Relaxed crystal structures

Be8Sn7SiAs16 (I-4), relaxed in r2SCANh:
{"group": "I-4", "cell": {"a": 7.88, "c": 22.334}, "sites": [["Be", "4e", 0, 0, 0.2493], ["Be", "4f", 0, 0.5, 0.0031], ["Be", "8g", 0.2454, 0.2544, 0.6267], ["Sn", "2a", 0, 0, 0], ["Sn", "2b", 0, 0, 0.5], ["Sn", "2c", 0, 0.5, 0.25], ["Sn", "8g", 0.2458, 0.253, 0.8738], ["Si", "2d", 0, 0.5, 0.75], ["As", "8g", 0.0243, 0.2429, 0.6928], ["As", "8g", 0.0262, 0.2234, 0.1873], ["As", "8g", 0.0262, 0.7285, 0.4348], ["As", "8g", 0.0266, 0.7218, 0.9386]]}

HfBe8Sn7As16 (I-4), relaxed in r2SCANh:
{"group": "I-4", "cell": {"a": 7.927, "c": 22.53}, "sites": [["Hf", "2a", 0, 0, 0], ["Be", "4e", 0, 0, 0.2498], ["Be", "4f", 0, 0.5, 0.0005], ["Be", "8g", 0.2482, 0.2491, 0.3746], ["Sn", "2b", 0, 0, 0.5], ["Sn", "2c", 0, 0.5, 0.25], ["Sn", "2d", 0, 0.5, 0.75], ["Sn", "8g", 0.2493, 0.7506, 0.8753], ["As", "8g", 0.0246, 0.2239, 0.3123], ["As", "8g", 0.0262, 0.2246, 0.8124], ["As", "8g", 0.0257, 0.7241, 0.5625], ["As", "8g", 0.027, 0.7275, 0.0622]]}

NbBe8Sn7As16 (I-4), relaxed in r2SCANh:
{"group": "I-4", "cell": {"a": 7.909, "c": 22.496}, "sites": [["Nb", "2a", 0, 0, 0], ["Be", "4e", 0, 0, 0.2502], ["Be", "4f", 0, 0.5, 0.0002], ["Be", "8g", 0.2499, 0.25, 0.3749], ["Sn", "2b", 0, 0, 0.5], ["Sn", "2c", 0, 0.5, 0.25], ["Sn", "2d", 0, 0.5, 0.75], ["Sn", "8g", 0.2496, 0.2497, 0.1246], ["As", "8g", 0.0262, 0.2667, 0.9388], ["As", "8g", 0.0264, 0.276, 0.4376], ["As", "8g", 0.0259, 0.7755, 0.6874], ["As", "8g", 0.0259, 0.7757, 0.1877]]}

Be8AlSn7As16 (I-4), relaxed in r2SCANh:
{"group": "I-4", "cell": {"a": 7.865, "c": 22.516}, "sites": [["Be", "4e", 0, 0, 0.2509], ["Be", "4f", 0, 0.5, 0.0018], ["Be", "8g", 0.2458, 0.2501, 0.1238], ["Al", "2a", 0, 0, 0], ["Sn", "2b", 0, 0, 0.5], ["Sn", "2c", 0, 0.5, 0.25], ["Sn", "2d", 0, 0.5, 0.75], ["Sn", "8g", 0.2446, 0.7511, 0.1231], ["As", "8g", 0.0251, 0.7751, 0.3135], ["As", "8g", 0.0261, 0.2774, 0.5625], ["As", "8g", 0.0261, 0.7768, 0.8126], ["As", "8g", 0.0272, 0.2635, 0.0587]]}

VBe8Sn7As16 (I-4), relaxed in r2SCAN:
{"group": "I-4", "cell": {"a": 7.904, "c": 22.467}, "sites": [["V", "2a", 0, 0, 0], ["Be", "4e", 0, 0, 0.2515], ["Be", "4f", 0, 0.5, 0.0002], ["Be", "8g", 0.248, 0.2486, 0.1243], ["Sn", "2b", 0, 0, 0.5], ["Sn", "2c", 0, 0.5, 0.25], ["Sn", "2d", 0, 0.5, 0.75], ["Sn", "8g", 0.2471, 0.7526, 0.1236], ["As", "8g", 0.026, 0.7743, 0.314], ["As", "8g", 0.0269, 0.2594, 0.0586], ["As", "8g", 0.0268, 0.2775, 0.5624], ["As", "8g", 0.0269, 0.7777, 0.812]]}

TaBe8Sn7As16 (I-4), relaxed in r2SCANh:
{"group": "I-4", "cell": {"a": 7.908, "c": 22.518}, "sites": [["Ta", "2a", 0, 0, 0], ["Be", "4e", 0, 0, 0.2502], ["Be", "4f", 0, 0.5, 0.0004], ["Be", "8g", 0.2498, 0.2501, 0.1252], ["Sn", "2b", 0, 0, 0.5], ["Sn", "2c", 0, 0.5, 0.25], ["Sn", "2d", 0, 0.5, 0.75], ["Sn", "8g", 0.2496, 0.7501, 0.1247], ["As", "8g", 0.0259, 0.2243, 0.1878], ["As", "8g", 0.0262, 0.2247, 0.6873], ["As", "8g", 0.0264, 0.7241, 0.4375], ["As", "8g", 0.0261, 0.7348, 0.9392]]}

Be8GaSn7As16 (I-4), relaxed in r2SCANh:
{"group": "I-4", "cell": {"a": 7.861, "c": 22.52}, "sites": [["Be", "4e", 0, 0, 0.2509], ["Be", "4f", 0, 0.5, 0.0013], ["Be", "8g", 0.2459, 0.2497, 0.1238], ["Ga", "2a", 0, 0, 0], ["Sn", "2b", 0, 0, 0.5], ["Sn", "2c", 0, 0.5, 0.25], ["Sn", "2d", 0, 0.5, 0.75], ["Sn", "8g", 0.2447, 0.751, 0.1231], ["As", "8g", 0.0254, 0.775, 0.3136], ["As", "8g", 0.0261, 0.2772, 0.5625], ["As", "8g", 0.026, 0.7769, 0.8126], ["As", "8g", 0.0272, 0.2638, 0.0587]]}

ZrBe8Sn7As16 (I-4), relaxed in r2SCANh:
{"group": "I-4", "cell": {"a": 7.93, "c": 22.553}, "sites": [["Zr", "2a", 0, 0, 0], ["Be", "4e", 0, 0, 0.2496], ["Be", "4f", 0, 0.5, 0.0005], ["Be", "8g", 0.2479, 0.2487, 0.3744], ["Sn", "2b", 0, 0, 0.5], ["Sn", "2c", 0, 0.5, 0.25], ["Sn", "2d", 0, 0.5, 0.75], ["Sn", "8g", 0.2494, 0.2497, 0.1248], ["As", "8g", 0.0245, 0.2236, 0.312], ["As", "8g", 0.0261, 0.2248, 0.8125], ["As", "8g", 0.0256, 0.7243, 0.5625], ["As", "8g", 0.0272, 0.7257, 0.0627]]}

Be8Sn7GeAs16 (I-4), relaxed in r2SCANh:
{"group": "I-4", "cell": {"a": 7.883, "c": 22.42}, "sites": [["Be", "4e", 0, 0, 0.2494], ["Be", "4f", 0, 0.5, 0.0022], ["Be", "8g", 0.2468, 0.2532, 0.6262], ["Sn", "2a", 0, 0, 0], ["Sn", "2b", 0, 0, 0.5], ["Sn", "2c", 0, 0.5, 0.25], ["Sn", "8g", 0.2468, 0.2522, 0.8741], ["Ge", "2d", 0, 0.5, 0.75], ["As", "8g", 0.025, 0.2368, 0.6912], ["As", "8g", 0.0262, 0.2235, 0.1873], ["As", "8g", 0.0261, 0.7273, 0.4356], ["As", "8g", 0.0266, 0.7224, 0.9383]]}

Be8Sn7GeAs16 (I-4), relaxed in HSE06:
{"group": "I-4", "cell": {"a": 7.887, "c": 22.435}, "sites": [["Be", "4e", 0, 0, 0.2495], ["Be", "4f", 0, 0.5, 0.0021], ["Be", "8g", 0.2467, 0.2532, 0.8738], ["Sn", "2a", 0, 0, 0], ["Sn", "2b", 0, 0, 0.5], ["Sn", "2c", 0, 0.5, 0.25], ["Sn", "8g", 0.2472, 0.7479, 0.8742], ["Ge", "2d", 0, 0.5, 0.75], ["As", "8g", 0.0254, 0.7639, 0.6911], ["As", "8g", 0.0268, 0.2733, 0.4356], ["As", "8g", 0.0268, 0.278, 0.9383], ["As", "8g", 0.0266, 0.777, 0.1873]]}

TiBe8Sn7As16 (I-4), relaxed in r2SCANh:
{"group": "I-4", "cell": {"a": 7.904, "c": 22.41}, "sites": [["Ti", "2a", 0, 0, 0], ["Be", "4e", 0, 0, 0.2513], ["Be", "4f", 0, 0.5, 0.0001], ["Be", "8g", 0.2487, 0.2497, 0.1245], ["Sn", "2b", 0, 0, 0.5], ["Sn", "2c", 0, 0.5, 0.25], ["Sn", "2d", 0, 0.5, 0.75], ["Sn", "8g", 0.2472, 0.2473, 0.8761], ["As", "8g", 0.0248, 0.774, 0.3137], ["As", "8g", 0.0258, 0.2765, 0.5626], ["As", "8g", 0.0266, 0.2647, 0.0592], ["As", "8g", 0.0267, 0.7769, 0.812]]}
